Relaxed structures from a DFT study of interstitial C at the Si core of the basal 90° Shockley partial in SiC (P63mc)

They can include metastable forms and reference structures, such as a clean host or a free molecule. Learned potentials proposed many of the starting structures, and made any amorphous part.

The defect in the dipole's cell (C449Si448, charge -2), relaxed in r2SCAN:
897
Lattice="19.5527 -20.1928 -1.5565 17.7566 20.1928 1.5522 0 0 12.3107" pbc="T T T"
Si 8.973 -2.387 -0.185
C 8.888 -5.505 -0.064
C 17.589 -17.963 -0.005
Si 19.373 -17.343 -0.004
C 19.46 -15.448 -0.007
Si 15.942 -14.792 -0.007
Si 21.245 -14.825 -0.01
C 15.975 -12.899 -0.009
C 21.286 -12.922 -0.013
Si 14.208 -12.273 -0.01
Si 19.513 -12.289 -0.011
Si 24.853 -12.309 -0.022
C 14.206 -10.397 -0.011
C 19.52 -10.396 -0.012
C 24.864 -10.401 -0.018
Si 12.429 -9.791 -0.014
Si 17.742 -9.765 -0.011
Si 23.082 -9.758 -0.015
Si 28.432 -9.755 -0.022
C 12.41 -7.915 -0.019
C 17.718 -7.873 -0.011
C 23.07 -7.853 -0.014
C 28.439 -7.832 -0.019
Si 8.882 -7.356 -0.036
Si 14.17 -7.283 -0.012
Si 19.488 -7.242 -0.011
Si 24.852 -7.202 -0.016
Si 30.229 -7.192 -0.023
C 14.128 -5.405 -0.009
C 19.432 -5.353 -0.01
C 24.816 -5.306 -0.015
C 30.253 -5.283 -0.028
Si 10.643 -4.888 -0.02
Si 5.407 -4.815 -0.022
Si 15.873 -4.749 -0.007
Si 21.2 -4.708 -0.012
Si 32.074 -4.682 -0.014
Si 26.61 -4.629 -0.016
C 10.651 -3.056 -0.009
C 5.491 -2.928 -0.018
C 15.771 -2.857 0
C 21.081 -2.815 -0.013
C 26.531 -2.754 -0.002
C 32.167 -2.79 -0.013
Si 13.988 -2.254 0.003
Si 3.79 -2.24 0.012
Si 19.268 -2.201 -0.006
Si 24.675 -2.131 -0.007
Si 30.368 -2.083 -0.01
C 13.783 -0.366 0.027
C 19.053 -0.316 0
C 24.338 -0.256 -0.016
C 36.018 -0.303 0.005
C 30.753 -0.228 0.005
C 4.059 -0.347 0.074
Si 5.933 0.242 0.123
Si 11.991 0.229 0.07
Si 9.406 0.204 1.202
C 26.911 -0.191 1.294
C 8.072 -3.029 1.363
C 8.969 2.095 1.413
C 20.239 -17.98 1.538
C 22.124 -15.467 1.531
C 16.814 -15.427 1.532
Si 23.921 -14.851 1.522
Si 18.587 -14.808 1.53
C 13.329 -12.875 1.53
C 18.627 -12.911 1.528
C 23.955 -12.94 1.52
Si 16.859 -12.279 1.528
Si 22.179 -12.296 1.525
C 11.549 -10.408 1.526
C 16.861 -10.395 1.527
C 22.19 -10.398 1.525
C 27.539 -10.409 1.517
Si 9.772 -9.81 1.521
Si 15.084 -9.776 1.528
Si 20.408 -9.763 1.527
Si 25.759 -9.751 1.52
C 9.764 -7.943 1.51
C 15.062 -7.891 1.526
C 20.388 -7.864 1.528
C 25.758 -7.835 1.523
Si 11.528 -7.326 1.525
Si 16.823 -7.257 1.528
Si 22.166 -7.226 1.526
Si 27.544 -7.173 1.523
C 6.256 -5.458 1.515
C 11.507 -5.464 1.529
C 16.769 -5.371 1.531
C 22.114 -5.335 1.527
C 27.541 -5.264 1.523
Si 8.028 -4.879 1.457
Si 13.24 -4.787 1.529
Si 18.526 -4.727 1.53
Si 23.893 -4.677 1.523
Si 29.357 -4.609 1.511
C 2.89 -2.873 1.543
C 13.166 -2.896 1.541
C 18.409 -2.835 1.533
C 23.775 -2.785 1.524
C 29.393 -2.716 1.502
Si 6.372 -2.359 1.526
Si 11.395 -2.311 1.526
Si 16.61 -2.217 1.541
Si 21.947 -2.179 1.528
Si 33.108 -2.165 1.535
C 21.7 -0.298 1.527
C 33.394 -0.278 1.539
Si 19.905 0.323 1.536
Si 35.172 0.335 1.544
Si 25.202 0.415 1.517
Si 29.881 0.437 1.545
C 14.382 2.178 1.549
C 19.73 2.217 1.54
Si 5.184 2.796 1.545
Si 10.753 2.758 1.514
Si 16.156 2.821 1.544
Si 21.482 2.855 1.539
Si 31.858 2.903 1.547
C 5.252 4.696 1.535
C 10.689 4.66 1.529
C 16.068 4.712 1.541
C 21.4 4.743 1.542
C 31.931 4.794 1.548
Si 7.058 5.309 1.507
Si 12.47 5.318 1.537
Si 17.841 5.353 1.541
Si 23.158 5.387 1.545
C 7.079 7.229 1.524
C 12.444 7.227 1.538
C 17.798 7.249 1.541
C 23.12 7.273 1.543
C 28.425 7.323 1.545
Si 10.655 7.858 1.534
Si 16.014 7.871 1.541
Si 21.346 7.88 1.542
Si 26.652 7.909 1.545
C 10.657 9.774 1.537
C 16.006 9.765 1.541
C 21.329 9.761 1.54
C 26.643 9.775 1.536
Si 14.228 10.406 1.541
Si 19.559 10.393 1.541
Si 24.868 10.378 1.538
C 24.865 12.249 1.534
C 14.25 12.31 1.544
C 19.571 12.285 1.543
Si 16.037 12.932 1.545
Si 21.346 12.896 1.541
C 16.094 14.824 1.549
C 21.389 14.778 1.543
Si 17.888 15.45 1.55
Si 27.5 -1.967 1.563
C 11.155 -0.421 1.592
C 1.352 -0.318 1.556
C 16.389 -0.332 1.558
Si 3.154 0.301 1.571
Si 14.571 0.284 1.582
C 3.358 2.193 1.553
C 24.963 2.295 1.553
C 30.088 2.334 1.556
Si 26.703 2.91 1.581
C 26.679 4.806 1.566
Si 28.428 5.451 1.55
C 18.006 17.345 1.558
Si 16.253 17.995 1.558
C 6.746 -0.524 1.76
C 28.213 -0.211 2.132
C 8.278 -0.528 2.472
Si 8.808 -2.359 2.905
Si 8.881 -7.342 3.044
C 8.877 -5.481 3.019
Si 10.617 -4.833 3.049
Si 30.349 -2.06 3.049
C 24.343 -0.257 3.048
Si 7.943 2.72 2.972
C 7.956 4.642 3.025
C 17.583 -17.961 3.073
Si 19.369 -17.342 3.074
C 19.458 -15.447 3.07
Si 15.956 -14.777 3.072
Si 21.243 -14.823 3.068
C 15.982 -12.891 3.069
C 21.284 -12.921 3.064
Si 14.21 -12.277 3.071
Si 19.512 -12.288 3.067
Si 24.855 -12.31 3.056
C 14.207 -10.401 3.068
C 19.52 -10.396 3.067
C 24.866 -10.401 3.06
Si 12.432 -9.796 3.064
Si 17.741 -9.767 3.067
Si 23.084 -9.756 3.063
Si 28.431 -9.752 3.057
C 12.417 -7.925 3.059
C 17.717 -7.874 3.068
C 23.072 -7.849 3.065
C 28.438 -7.827 3.062
Si 14.172 -7.284 3.063
Si 19.487 -7.242 3.067
Si 24.856 -7.196 3.062
Si 30.227 -7.184 3.064
C 14.131 -5.406 3.064
C 19.431 -5.354 3.069
C 24.823 -5.295 3.063
C 30.248 -5.268 3.067
Si 5.408 -4.82 3.064
Si 15.873 -4.747 3.07
Si 21.198 -4.709 3.066
Si 32.07 -4.674 3.066
Si 26.612 -4.603 3.055
C 5.497 -2.942 3.073
C 10.574 -2.937 3.056
C 15.767 -2.853 3.077
C 21.076 -2.818 3.067
C 32.155 -2.781 3.074
C 26.525 -2.69 3.07
Si 3.785 -2.249 3.082
Si 13.979 -2.248 3.085
Si 19.265 -2.2 3.072
Si 24.66 -2.128 3.055
C 3.976 -0.351 3.113
C 13.697 -0.366 3.139
C 19.045 -0.316 3.07
C 36.021 -0.302 3.09
C 30.806 -0.206 3.057
Si 5.767 0.239 3.147
Si 0.511 0.32 3.102
Si 17.249 0.31 3.083
Si 22.543 0.346 3.061
Si 32.555 0.369 3.069
C 6.071 2.13 3.068
C 11.663 2.12 3.085
C 17.071 2.204 3.08
C 22.36 2.24 3.079
C 32.719 2.268 3.085
Si 2.49 2.83 3.096
Si 13.454 2.783 3.088
Si 18.83 2.839 3.076
Si 24.098 2.894 3.083
Si 34.488 2.872 3.083
Si 29.292 3.007 3.105
C 13.378 4.682 3.079
C 18.742 4.728 3.078
C 24.039 4.779 3.088
C 29.308 4.865 3.092
Si 9.76 5.281 3.063
Si 15.159 5.336 3.08
Si 20.505 5.368 3.078
Si 25.794 5.424 3.091
Si 31.076 5.441 3.086
C 9.759 7.209 3.072
C 15.122 7.239 3.079
C 20.463 7.259 3.079
C 25.771 7.302 3.084
Si 7.978 7.867 3.066
Si 13.333 7.864 3.079
Si 18.685 7.876 3.079
Si 23.998 7.894 3.08
Si 29.31 7.917 3.083
C 13.33 9.769 3.079
C 18.672 9.763 3.08
C 23.984 9.765 3.077
Si 11.551 10.428 3.076
Si 16.898 10.4 3.08
Si 22.212 10.385 3.079
C 11.565 12.349 3.078
C 16.918 12.297 3.082
C 22.216 12.267 3.079
Si 18.698 12.917 3.083
Si 23.989 12.865 3.072
Si 13.362 12.96 3.081
C 18.753 14.806 3.086
C 13.407 14.855 3.085
Si 20.537 15.426 3.084
Si 15.215 15.472 3.087
C 15.329 17.366 3.094
Si 18.911 17.979 3.097
Si 11.821 0.22 3.186
C 27.549 2.391 3.182
Si 27.941 0.617 3.679
Si 8.34 0.213 4.293
C 8.057 -3.008 4.496
C 8.797 2.081 4.502
C 20.235 -17.978 4.613
Si 22.038 -17.36 4.614
C 22.122 -15.465 4.605
C 16.812 -15.431 4.612
Si 18.586 -14.81 4.611
Si 23.92 -14.849 4.597
C 13.324 -12.885 4.61
C 18.626 -12.912 4.607
C 23.955 -12.939 4.595
Si 16.858 -12.281 4.609
Si 22.179 -12.296 4.602
C 11.55 -10.407 4.603
C 16.86 -10.396 4.608
C 22.19 -10.396 4.603
C 27.538 -10.409 4.593
Si 9.773 -9.81 4.596
Si 15.084 -9.775 4.606
Si 20.408 -9.762 4.605
Si 25.76 -9.75 4.598
C 9.764 -7.944 4.582
C 15.061 -7.89 4.604
C 20.389 -7.863 4.606
C 25.759 -7.831 4.601
Si 11.527 -7.324 4.589
Si 16.822 -7.256 4.606
Si 22.167 -7.224 4.604
Si 27.542 -7.168 4.601
C 6.256 -5.464 4.597
C 11.506 -5.458 4.582
C 16.768 -5.371 4.608
C 22.117 -5.331 4.605
C 27.53 -5.242 4.607
Si 8.02 -4.87 4.556
Si 13.247 -4.798 4.603
Si 18.524 -4.726 4.608
Si 23.897 -4.672 4.603
Si 29.331 -4.582 4.599
C 2.893 -2.867 4.623
C 13.18 -2.917 4.613
C 18.407 -2.834 4.611
C 23.786 -2.778 4.606
C 29.325 -2.615 4.607
Si 11.415 -2.365 4.626
Si 6.376 -2.3 4.609
Si 16.611 -2.217 4.615
Si 21.942 -2.175 4.606
Si 33.114 -2.165 4.604
Si 27.365 -2.042 4.634
C 1.367 -0.318 4.649
C 16.402 -0.331 4.622
C 21.67 -0.296 4.59
C 33.375 -0.275 4.62
Si 14.596 0.287 4.639
Si 19.885 0.324 4.606
Si 35.164 0.338 4.625
Si 25.089 0.383 4.613
Si 30.02 0.561 4.571
C 3.372 2.188 4.638
C 14.398 2.18 4.622
C 19.718 2.219 4.615
C 24.954 2.287 4.635
C 30.171 2.422 4.644
Si 10.684 2.686 4.598
Si 5.204 2.782 4.629
Si 16.163 2.824 4.619
Si 21.468 2.859 4.611
Si 31.91 2.949 4.631
C 10.656 4.62 4.608
C 5.259 4.686 4.615
C 16.072 4.714 4.618
C 21.394 4.748 4.616
C 31.953 4.824 4.626
C 26.659 4.85 4.65
Si 7.065 5.296 4.587
Si 12.454 5.298 4.614
Si 17.843 5.355 4.617
Si 23.148 5.403 4.615
Si 28.427 5.45 4.635
C 7.081 7.222 4.601
C 12.436 7.217 4.615
C 17.799 7.25 4.618
C 23.116 7.284 4.617
C 28.426 7.322 4.626
Si 10.653 7.86 4.611
Si 16.015 7.871 4.618
Si 21.342 7.884 4.617
Si 26.65 7.91 4.621
C 10.656 9.775 4.613
C 16.006 9.765 4.618
C 21.327 9.764 4.618
C 26.643 9.774 4.612
Si 14.228 10.409 4.617
Si 19.557 10.394 4.619
Si 24.868 10.381 4.614
C 14.25 12.313 4.619
C 19.57 12.285 4.621
C 24.866 12.254 4.61
Si 16.037 12.933 4.621
Si 21.345 12.895 4.619
C 16.094 14.825 4.624
C 21.388 14.777 4.621
Si 17.888 15.451 4.626
C 18.007 17.348 4.635
Si 16.252 17.997 4.633
C 6.596 -0.404 4.689
Si 3.182 0.297 4.671
Si 26.665 2.99 4.672
C 11.025 -0.535 4.836
C 26.834 -0.226 4.846
C 9.483 -0.555 5.513
Si 8.974 -2.387 5.97
C 19.459 -15.449 6.149
Si 15.939 -14.798 6.149
Si 21.244 -14.825 6.146
C 15.972 -12.904 6.146
C 21.285 -12.922 6.142
Si 14.205 -12.277 6.147
Si 19.512 -12.289 6.145
Si 24.854 -12.309 6.133
C 14.205 -10.4 6.144
C 19.52 -10.397 6.144
C 24.865 -10.4 6.137
Si 12.429 -9.79 6.141
Si 17.742 -9.766 6.145
Si 23.083 -9.756 6.141
Si 28.432 -9.756 6.132
C 12.41 -7.915 6.136
C 17.718 -7.873 6.145
C 23.073 -7.848 6.143
C 28.441 -7.832 6.134
Si 8.882 -7.356 6.119
Si 14.17 -7.283 6.143
Si 19.488 -7.241 6.145
Si 24.857 -7.197 6.141
Si 30.231 -7.196 6.129
C 8.888 -5.505 6.092
C 14.128 -5.405 6.146
C 19.43 -5.353 6.146
C 24.824 -5.292 6.145
C 30.258 -5.285 6.124
Si 10.643 -4.888 6.136
Si 5.407 -4.814 6.134
Si 15.873 -4.748 6.148
Si 21.197 -4.708 6.144
Si 32.078 -4.683 6.139
C 10.652 -3.056 6.146
C 5.491 -2.928 6.137
C 21.072 -2.815 6.145
C 32.168 -2.784 6.14
Si 19.26 -2.198 6.15
Si 30.379 -2.096 6.129
C 24.217 -0.261 6.123
C 30.716 -0.216 6.134
Si 22.479 0.346 6.137
C 11.69 2.121 6.141
Si 7.954 2.723 6.09
C 7.96 4.645 6.124
Si 9.761 5.285 6.142
C 9.76 7.212 6.149
Si 7.978 7.866 6.143
C 17.586 -17.965 6.153
Si 19.371 -17.344 6.154
Si 26.616 -4.614 6.166
C 15.772 -2.856 6.156
C 26.555 -2.691 6.215
Si 13.989 -2.254 6.158
Si 3.79 -2.239 6.167
Si 24.637 -2.117 6.164
C 13.785 -0.366 6.183
C 4.059 -0.347 6.23
C 19.039 -0.314 6.154
C 36.013 -0.302 6.163
Si 11.992 0.229 6.226
Si 0.499 0.322 6.175
Si 17.237 0.31 6.166
Si 32.526 0.369 6.152
C 6.102 2.139 6.184
C 17.066 2.203 6.161
C 22.337 2.245 6.151
C 32.716 2.261 6.17
C 27.505 2.367 6.22
Si 13.467 2.795 6.152
Si 18.827 2.839 6.157
Si 24.061 2.932 6.15
Si 34.488 2.868 6.168
Si 29.269 2.95 6.187
C 13.383 4.688 6.154
C 18.741 4.728 6.157
C 24.024 4.806 6.154
C 29.293 4.829 6.175
Si 15.162 5.339 6.155
Si 20.504 5.369 6.157
Si 31.065 5.425 6.165
Si 25.778 5.454 6.173
C 15.124 7.24 6.156
C 20.463 7.26 6.157
C 25.765 7.321 6.163
Si 13.334 7.863 6.153
Si 18.685 7.876 6.158
Si 23.992 7.901 6.158
Si 29.31 7.92 6.162
C 13.332 9.767 6.154
C 18.671 9.764 6.158
C 23.98 9.77 6.154
Si 11.553 10.423 6.152
Si 16.897 10.4 6.158
Si 22.21 10.388 6.156
C 11.571 12.339 6.152
C 16.917 12.298 6.159
C 22.215 12.269 6.157
Si 18.697 12.918 6.16
Si 23.989 12.863 6.151
Si 13.364 12.958 6.157
C 18.753 14.808 6.164
C 13.412 14.854 6.159
Si 20.537 15.429 6.163
Si 15.217 15.472 6.163
C 15.331 17.367 6.169
Si 18.912 17.98 6.177
Si 5.934 0.242 6.279
Si 27.142 0.545 6.523
Si 9.406 0.204 7.357
C 8.072 -3.029 7.518
Si 8.028 -4.879 7.612
Si 25.063 0.534 7.588
C 8.969 2.095 7.568
C 20.238 -17.981 7.694
C 22.123 -15.467 7.686
C 16.808 -15.434 7.688
Si 23.921 -14.851 7.677
Si 18.583 -14.811 7.686
C 13.327 -12.882 7.686
C 18.624 -12.913 7.683
C 23.955 -12.941 7.674
Si 16.856 -12.284 7.684
Si 22.179 -12.296 7.68
C 11.55 -10.407 7.681
C 16.86 -10.398 7.683
C 22.19 -10.397 7.68
C 27.54 -10.411 7.671
Si 9.772 -9.809 7.678
Si 15.084 -9.776 7.682
Si 20.408 -9.763 7.682
Si 25.76 -9.753 7.676
C 9.764 -7.942 7.666
C 15.061 -7.892 7.681
C 20.388 -7.864 7.683
C 25.76 -7.836 7.678
Si 11.528 -7.326 7.681
Si 16.823 -7.256 7.684
Si 22.165 -7.226 7.682
Si 27.549 -7.186 7.677
C 6.256 -5.458 7.671
C 11.507 -5.464 7.684
C 16.769 -5.371 7.686
C 22.112 -5.334 7.683
C 27.556 -5.275 7.681
Si 13.24 -4.787 7.684
Si 18.524 -4.726 7.686
Si 23.889 -4.676 7.682
Si 29.384 -4.649 7.679
C 2.889 -2.872 7.697
C 13.166 -2.896 7.697
C 18.407 -2.833 7.691
C 23.761 -2.787 7.683
C 29.456 -2.759 7.684
Si 6.372 -2.36 7.682
Si 11.396 -2.311 7.681
Si 16.609 -2.216 7.698
Si 21.931 -2.176 7.685
Si 33.112 -2.168 7.691
Si 27.656 -2.094 7.718
C 11.155 -0.421 7.747
C 1.351 -0.318 7.711
C 16.39 -0.33 7.717
C 21.664 -0.295 7.685
C 33.365 -0.278 7.693
Si 3.153 0.301 7.726
Si 14.571 0.285 7.739
Si 19.884 0.326 7.695
Si 35.16 0.335 7.7
Si 29.952 0.389 7.713
C 3.357 2.193 7.709
C 14.383 2.178 7.705
C 19.719 2.219 7.696
C 30.089 2.288 7.721
C 24.897 2.395 7.7
Si 5.183 2.796 7.7
Si 10.754 2.758 7.67
Si 16.157 2.821 7.701
Si 21.468 2.861 7.695
Si 31.859 2.89 7.711
Si 26.647 3.015 7.737
C 5.251 4.696 7.69
C 10.689 4.66 7.684
C 16.069 4.712 7.697
C 21.394 4.749 7.698
C 31.925 4.781 7.704
C 26.657 4.87 7.714
Si 7.058 5.309 7.662
Si 12.471 5.318 7.693
Si 17.842 5.353 7.697
Si 23.147 5.402 7.702
Si 28.426 5.458 7.708
C 7.079 7.229 7.678
C 12.444 7.227 7.693
C 17.799 7.25 7.697
C 23.116 7.284 7.699
C 28.425 7.328 7.7
Si 10.655 7.858 7.689
Si 16.014 7.871 7.696
Si 21.342 7.884 7.697
Si 26.65 7.917 7.7
C 10.658 9.774 7.691
C 16.006 9.765 7.696
C 21.327 9.764 7.696
C 26.643 9.78 7.691
Si 14.228 10.407 7.695
Si 19.557 10.395 7.697
Si 24.866 10.38 7.693
C 24.864 12.25 7.689
C 14.249 12.311 7.696
C 19.57 12.286 7.698
Si 16.037 12.933 7.698
Si 21.345 12.897 7.696
C 16.093 14.825 7.702
C 21.389 14.779 7.698
Si 17.887 15.451 7.704
C 18.004 17.347 7.712
Si 16.25 17.997 7.71
C 28.189 -0.252 7.776
C 6.747 -0.524 7.915
C 8.278 -0.528 8.627
Si 8.808 -2.359 9.061
Si 7.943 2.719 9.127
C 17.581 -17.964 9.229
Si 19.367 -17.343 9.23
C 19.456 -15.449 9.225
Si 15.946 -14.788 9.227
Si 21.242 -14.824 9.223
C 15.978 -12.898 9.225
C 21.283 -12.922 9.219
Si 14.209 -12.277 9.225
Si 19.511 -12.29 9.222
Si 24.856 -12.311 9.211
C 14.207 -10.401 9.222
C 19.519 -10.397 9.221
C 24.866 -10.402 9.214
Si 12.432 -9.796 9.22
Si 17.741 -9.767 9.222
Si 23.084 -9.757 9.218
Si 28.433 -9.759 9.212
C 12.417 -7.925 9.215
C 17.717 -7.874 9.222
C 23.073 -7.849 9.219
C 28.443 -7.839 9.216
Si 8.881 -7.343 9.2
Si 14.172 -7.284 9.218
Si 19.487 -7.242 9.222
Si 24.857 -7.2 9.218
Si 30.232 -7.2 9.223
C 8.877 -5.481 9.175
C 14.13 -5.406 9.219
C 19.43 -5.353 9.224
C 24.825 -5.296 9.215
C 30.261 -5.29 9.231
Si 5.407 -4.82 9.22
Si 10.617 -4.833 9.204
Si 15.872 -4.746 9.226
Si 21.197 -4.708 9.223
Si 32.083 -4.691 9.227
Si 26.619 -4.625 9.205
C 5.496 -2.942 9.228
C 10.574 -2.937 9.211
C 15.767 -2.853 9.233
C 21.073 -2.816 9.226
C 32.182 -2.801 9.237
C 26.559 -2.707 9.181
Si 3.784 -2.249 9.237
Si 13.979 -2.248 9.241
Si 19.264 -2.2 9.231
Si 24.668 -2.117 9.189
Si 30.404 -2.098 9.238
C 19.049 -0.315 9.237
C 36.014 -0.303 9.242
C 24.336 -0.242 9.155
Si 17.251 0.31 9.246
Si 22.535 0.351 9.203
Si 32.53 0.354 9.25
C 6.071 2.13 9.223
C 11.663 2.12 9.241
C 17.072 2.204 9.239
C 22.347 2.245 9.234
C 32.709 2.253 9.247
Si 13.455 2.783 9.244
Si 18.831 2.84 9.237
Si 34.48 2.865 9.243
C 7.956 4.642 9.18
C 13.378 4.681 9.234
C 18.743 4.728 9.236
C 29.302 4.847 9.24
Si 9.76 5.281 9.218
Si 15.159 5.335 9.236
Si 20.506 5.368 9.239
Si 31.068 5.429 9.243
C 9.759 7.208 9.227
C 15.123 7.239 9.235
C 20.464 7.26 9.237
C 25.766 7.321 9.24
Si 7.979 7.865 9.22
Si 13.334 7.863 9.234
Si 18.685 7.876 9.236
Si 23.993 7.901 9.239
Si 29.311 7.919 9.238
C 13.332 9.768 9.234
C 18.671 9.764 9.235
C 23.98 9.77 9.234
Si 11.552 10.424 9.231
Si 16.898 10.4 9.235
Si 22.21 10.388 9.235
C 11.568 12.344 9.232
C 16.917 12.297 9.237
C 22.215 12.269 9.234
Si 18.697 12.918 9.238
Si 23.989 12.866 9.228
Si 13.364 12.956 9.235
C 18.752 14.807 9.241
C 13.411 14.852 9.237
Si 20.536 15.426 9.24
Si 15.218 15.471 9.241
C 15.33 17.367 9.247
C 3.976 -0.351 9.268
C 13.698 -0.366 9.296
C 30.778 -0.244 9.251
Si 5.767 0.239 9.303
Si 11.821 0.22 9.342
Si 0.507 0.319 9.255
C 27.511 2.411 9.254
Si 2.489 2.829 9.251
Si 24.068 2.93 9.251
Si 29.272 2.974 9.26
C 24.027 4.805 9.25
Si 25.781 5.453 9.252
Si 18.91 17.979 9.252
Si 27.841 0.577 9.409
Si 8.34 0.213 10.449
C 27.539 -10.411 10.749
C 9.764 -7.945 10.738
Si 11.527 -7.324 10.744
C 11.505 -5.458 10.737
C 27.536 -5.266 10.75
Si 8.019 -4.87 10.711
C 8.057 -3.008 10.651
C 23.796 -2.771 10.746
C 26.824 -0.246 10.654
Si 25.119 0.391 10.723
C 8.797 2.081 10.658
Si 7.065 5.295 10.742
C 20.236 -17.979 10.767
Si 22.039 -17.361 10.769
C 22.122 -15.465 10.76
C 16.81 -15.433 10.766
Si 18.584 -14.811 10.765
Si 23.92 -14.85 10.752
C 13.328 -12.88 10.764
C 18.625 -12.913 10.762
C 23.955 -12.94 10.75
Si 16.857 -12.282 10.763
Si 22.179 -12.296 10.756
C 11.55 -10.409 10.759
C 16.86 -10.396 10.762
C 22.19 -10.398 10.757
Si 9.773 -9.811 10.753
Si 15.084 -9.774 10.76
Si 20.408 -9.762 10.759
Si 25.76 -9.753 10.753
C 15.061 -7.889 10.759
C 20.389 -7.862 10.76
C 25.758 -7.836 10.755
Si 16.822 -7.256 10.761
Si 22.168 -7.224 10.759
Si 27.546 -7.18 10.752
C 6.256 -5.464 10.752
C 16.768 -5.371 10.764
C 22.119 -5.33 10.759
Si 13.246 -4.799 10.758
Si 18.524 -4.727 10.764
Si 23.9 -4.67 10.755
Si 29.334 -4.593 10.756
C 2.893 -2.867 10.778
C 13.18 -2.918 10.768
C 18.407 -2.835 10.768
C 29.334 -2.624 10.753
Si 11.414 -2.365 10.781
Si 6.376 -2.3 10.764
Si 16.611 -2.218 10.773
Si 21.955 -2.176 10.758
Si 33.123 -2.171 10.774
Si 27.358 -2.065 10.771
C 6.596 -0.404 10.844
C 1.366 -0.318 10.802
C 16.403 -0.332 10.781
C 21.712 -0.295 10.758
C 33.378 -0.283 10.78
Si 3.181 0.296 10.826
Si 14.596 0.286 10.796
Si 19.908 0.324 10.77
Si 35.16 0.335 10.781
Si 29.842 0.517 10.797
C 3.372 2.187 10.793
C 14.398 2.18 10.778
C 19.726 2.217 10.776
C 24.958 2.288 10.767
C 30.129 2.383 10.795
Si 10.684 2.686 10.753
Si 5.204 2.782 10.784
Si 16.164 2.824 10.776
Si 21.476 2.856 10.779
Si 31.877 2.917 10.788
Si 26.666 2.991 10.792
C 10.656 4.62 10.764
C 5.259 4.686 10.77
C 16.073 4.714 10.774
C 21.398 4.745 10.778
C 31.94 4.803 10.781
C 26.66 4.853 10.783
Si 12.454 5.297 10.77
Si 17.844 5.354 10.775
Si 23.151 5.402 10.787
Si 28.428 5.451 10.784
C 7.082 7.221 10.756
C 12.437 7.216 10.77
C 17.8 7.25 10.774
C 23.117 7.283 10.781
C 28.426 7.323 10.776
Si 10.654 7.857 10.766
Si 16.015 7.871 10.773
Si 21.343 7.884 10.777
Si 26.651 7.909 10.78
C 10.659 9.772 10.769
C 16.007 9.765 10.774
C 21.327 9.764 10.774
C 26.642 9.774 10.771
Si 14.229 10.407 10.773
Si 19.557 10.394 10.775
Si 24.868 10.381 10.771
C 14.25 12.312 10.774
C 19.57 12.285 10.776
C 24.866 12.253 10.766
Si 16.037 12.933 10.776
Si 21.345 12.895 10.775
C 16.094 14.825 10.78
C 21.387 14.777 10.777
Si 17.888 15.451 10.782
C 18.006 17.348 10.79
Si 16.252 17.996 10.79
C 11.024 -0.535 10.991
C 9.482 -0.555 11.668
Si 27.699 0.518 12.11
Si 7.954 2.723 12.246
Si 0.5 0.321 12.329
Si 17.244 0.309 12.322
Si 22.555 0.343 12.304
Si 32.524 0.355 12.319
C 6.102 2.139 12.34
C 11.689 2.121 12.296
C 17.069 2.203 12.318
C 22.366 2.238 12.313
C 32.71 2.254 12.324
C 27.524 2.398 12.309
Si 13.467 2.795 12.308
Si 18.831 2.837 12.315
Si 24.106 2.892 12.32
Si 34.48 2.864 12.322
Si 29.271 2.978 12.323
C 7.96 4.645 12.28
C 13.383 4.688 12.309
C 18.742 4.727 12.314
C 24.042 4.778 12.319
C 29.301 4.852 12.324
Si 9.761 5.285 12.298
Si 15.162 5.339 12.31
Si 20.506 5.366 12.315
Si 25.798 5.422 12.335
Si 31.068 5.431 12.319
C 9.76 7.211 12.304
C 15.124 7.24 12.311
C 20.463 7.258 12.314
C 25.772 7.301 12.322
Si 7.979 7.865 12.298
Si 13.335 7.862 12.308
Si 18.685 7.875 12.314
Si 23.999 7.893 12.317
Si 29.31 7.916 12.316
C 13.333 9.766 12.31
C 18.672 9.763 12.314
C 23.984 9.765 12.311
Si 11.554 10.42 12.309
Si 16.898 10.399 12.313
Si 22.212 10.385 12.312
C 11.572 12.333 12.312
C 16.917 12.297 12.315
C 22.216 12.267 12.312
Si 18.697 12.918 12.316
Si 23.99 12.862 12.307
Si 13.365 12.953 12.315
C 13.416 14.847 12.319
C 18.753 14.808 12.319
Si 20.537 15.428 12.319
Si 15.22 15.469 12.321
C 15.337 17.363 12.328
Si 18.912 17.979 12.333
